Relaxed structures from a DFT study of these cases:
- W in place of one Mo atom in the top plane of the Mo(100) surface
- W in place of one Mo atom 1.4 Å below the Mo(100) surface
- W in place of one Mo atom 3.0 Å below the Mo(100) surface
- W in place of one Mo atom 4.6 Å below the Mo(100) surface

They can include metastable forms, forms that only their symmetry keeps from distorting, and reference structures, such as a clean host or a free molecule. Many lattices were held, and may come from another functional. Learned potentials proposed many of the starting structures, and made any amorphous part.

A slab (55 Mo and 1 W atoms), relaxed in rev-vdW-DF2 with the first 16 atoms held:
56
Lattice="8.9059 0 0 0 8.9059 0 0 0 22.9" pbc="T T F"
Mo 2.227 0 5.5
Mo 6.679 0 5.5
Mo 0 2.227 5.5
Mo 4.453 2.227 5.5
Mo 2.227 4.453 5.5
Mo 6.679 4.453 5.5
Mo 0 6.679 5.5
Mo 4.453 6.679 5.5
Mo 0 0 7.074
Mo 4.453 0 7.074
Mo 2.227 2.227 7.074
Mo 6.679 2.227 7.074
Mo 0 4.453 7.074
Mo 4.453 4.453 7.074
Mo 2.227 6.679 7.074
Mo 6.679 6.679 7.074
Mo 0 2.228 8.624
Mo 4.453 2.228 8.624
Mo 2.226 4.452 8.624
Mo 6.68 4.452 8.623
Mo 0 6.682 8.624
Mo 4.453 6.682 8.625
Mo 2.226 8.904 8.626
Mo 6.68 8.904 8.626
Mo 0 0.001 10.213
Mo 4.453 0.002 10.208
Mo 2.226 2.226 10.211
Mo 6.68 2.226 10.211
Mo 0 4.454 10.213
Mo 4.453 4.454 10.208
Mo 2.225 6.68 10.209
Mo 6.681 6.68 10.209
Mo 0 2.23 11.777
Mo 4.453 2.234 11.776
Mo 2.225 4.445 11.773
Mo 6.681 4.445 11.773
Mo 0 6.683 11.779
Mo 4.453 6.683 11.775
Mo 2.224 8.904 11.78
Mo 6.682 8.904 11.78
Mo 0 0.027 13.377
Mo 4.453 0.031 13.357
Mo 2.226 2.207 13.37
Mo 6.681 2.208 13.37
Mo 0.001 4.471 13.375
Mo 4.453 4.478 13.365
Mo 2.224 6.652 13.362
Mo 6.682 6.651 13.362
Mo 0.001 2.432 14.806
Mo 4.455 2.441 14.807
Mo 2.236 4.24 14.807
Mo 6.671 4.241 14.807
Mo -0.001 6.906 14.812
W 4.453 6.889 14.799
Mo 2.248 8.66 14.821
Mo 6.657 8.66 14.821

A slab (55 Mo and 1 W atoms), relaxed in rev-vdW-DF2 with the first 16 atoms held:
56
Lattice="8.9059 0 0 0 8.9059 0 0 0 22.9" pbc="T T F"
Mo 2.227 0 5.5
Mo 6.679 0 5.5
Mo 0 2.227 5.5
Mo 4.453 2.227 5.5
Mo 2.227 4.453 5.5
Mo 6.679 4.453 5.5
Mo 0 6.679 5.5
Mo 4.453 6.679 5.5
Mo 0 0 7.074
Mo 4.453 0 7.074
Mo 2.227 2.227 7.074
Mo 6.679 2.227 7.074
Mo 0 4.453 7.074
Mo 4.453 4.453 7.074
Mo 2.227 6.679 7.074
Mo 6.679 6.679 7.074
Mo 2.226 0.002 8.624
Mo 6.679 0.002 8.624
Mo 0 2.225 8.623
Mo 4.453 2.225 8.623
Mo 2.226 4.455 8.623
Mo 6.679 4.454 8.624
Mo 0 6.678 8.624
Mo 4.453 6.678 8.624
Mo 2.226 2.228 10.211
Mo 6.679 2.226 10.211
Mo 4.454 4.453 10.21
Mo 8.905 4.453 10.21
Mo 2.226 6.681 10.209
Mo 6.679 6.68 10.211
Mo 4.454 8.905 10.211
Mo 8.905 8.905 10.211
Mo 2.227 0.004 11.776
Mo 6.679 0.003 11.776
Mo 4.455 2.222 11.774
Mo 8.903 2.222 11.774
Mo 2.227 4.461 11.772
Mo 6.679 4.455 11.776
Mo 0.001 6.675 11.776
Mo 4.452 6.675 11.776
Mo 6.679 2.244 13.372
W 2.226 2.255 13.365
Mo 4.454 4.428 13.37
Mo 8.905 4.429 13.37
Mo 2.227 6.701 13.371
Mo 6.679 6.7 13.369
Mo 0.001 8.882 13.372
Mo 4.452 8.882 13.372
Mo 2.227 0.201 14.817
Mo 6.68 0.204 14.805
Mo 0.002 2.011 14.812
Mo 4.45 2.011 14.813
Mo 2.227 4.659 14.807
Mo 6.68 4.665 14.806
Mo 4.456 6.462 14.806
Mo 8.902 6.461 14.806

A slab (55 Mo and 1 W atoms), relaxed in rev-vdW-DF2 with the first 16 atoms held:
56
Lattice="8.9059 0 0 0 8.9059 0 0 0 22.9" pbc="T T F"
Mo 2.227 0 5.5
Mo 6.679 0 5.5
Mo 0 2.227 5.5
Mo 4.453 2.227 5.5
Mo 2.227 4.453 5.5
Mo 6.679 4.453 5.5
Mo 0 6.679 5.5
Mo 4.453 6.679 5.5
Mo 0 0 7.074
Mo 4.453 0 7.074
Mo 2.227 2.227 7.074
Mo 6.679 2.227 7.074
Mo 0 4.453 7.074
Mo 4.453 4.453 7.074
Mo 2.227 6.679 7.074
Mo 6.679 6.679 7.074
Mo 2.227 0 8.625
Mo 6.681 0 8.624
Mo -0.001 2.226 8.624
Mo 4.451 2.225 8.624
Mo 2.228 4.453 8.624
Mo 6.681 4.453 8.625
Mo -0.001 6.68 8.623
Mo 4.451 6.681 8.624
Mo 0.001 0 10.211
Mo 4.453 0 10.211
Mo 2.226 2.226 10.211
Mo 6.679 2.224 10.21
Mo 0.003 4.453 10.209
Mo 4.451 4.453 10.209
Mo 2.226 6.68 10.211
Mo 6.679 6.682 10.21
Mo 2.231 0 11.777
Mo 6.683 0 11.779
Mo 4.449 2.227 11.778
Mo 8.901 2.227 11.777
Mo 2.231 4.453 11.778
W 6.685 4.453 11.776
Mo 4.449 6.679 11.778
Mo 8.902 6.679 11.777
Mo 0.023 0 13.37
Mo 4.473 0 13.371
Mo 2.204 2.225 13.37
Mo 6.657 2.224 13.371
Mo 0.022 4.453 13.37
Mo 4.47 4.453 13.371
Mo 2.204 6.681 13.37
Mo 6.657 6.682 13.371
Mo 2.437 0 14.807
Mo 6.898 0.001 14.812
Mo 4.236 2.227 14.808
Mo 8.693 2.224 14.81
Mo 2.433 4.454 14.809
Mo 6.888 4.454 14.802
Mo 4.236 6.678 14.808
Mo 8.693 6.681 14.81

A slab (55 Mo and 1 W atoms), relaxed in rev-vdW-DF2 with the first 16 atoms held:
56
Lattice="8.9059 0 0 0 8.9059 0 0 0 22.9" pbc="T T F"
Mo 2.227 0 5.5
Mo 6.679 0 5.5
Mo 0 2.227 5.5
Mo 4.453 2.227 5.5
Mo 2.227 4.453 5.5
Mo 6.679 4.453 5.5
Mo 0 6.679 5.5
Mo 4.453 6.679 5.5
Mo 0 0 7.074
Mo 4.453 0 7.074
Mo 2.227 2.227 7.074
Mo 6.679 2.227 7.074
Mo 0 4.453 7.074
Mo 4.453 4.453 7.074
Mo 2.227 6.679 7.074
Mo 6.679 6.679 7.074
Mo 2.229 0 8.624
Mo 6.679 0 8.624
Mo 4.452 2.227 8.625
Mo 8.904 2.228 8.624
Mo 2.228 4.453 8.624
Mo 6.681 4.453 8.624
Mo 4.452 6.679 8.625
Mo 8.904 6.678 8.624
W 0 0 10.213
Mo 4.454 0 10.211
Mo 2.226 2.226 10.211
Mo 6.68 2.226 10.213
Mo 0 4.453 10.213
Mo 4.453 4.453 10.211
Mo 2.226 6.68 10.211
Mo 6.68 6.68 10.213
Mo 2.234 0 11.778
Mo 6.682 0 11.78
Mo 4.449 2.227 11.777
Mo 8.902 2.229 11.78
Mo 2.231 4.453 11.777
Mo 6.682 4.453 11.779
Mo 4.449 6.679 11.777
Mo 8.902 6.677 11.78
Mo 0.023 0 13.369
Mo 4.474 0 13.373
Mo 2.206 2.227 13.372
Mo 6.655 2.227 13.372
Mo 0.023 4.453 13.374
Mo 4.474 4.453 13.37
Mo 2.206 6.679 13.371
Mo 6.655 6.679 13.372
Mo 2.435 0.001 14.806
Mo 4.244 2.228 14.806
Mo 8.688 2.225 14.81
Mo 2.435 4.454 14.806
Mo 6.896 4.452 14.81
Mo 4.244 6.681 14.806
Mo 8.689 6.678 14.81
Mo 6.9 8.904 14.811
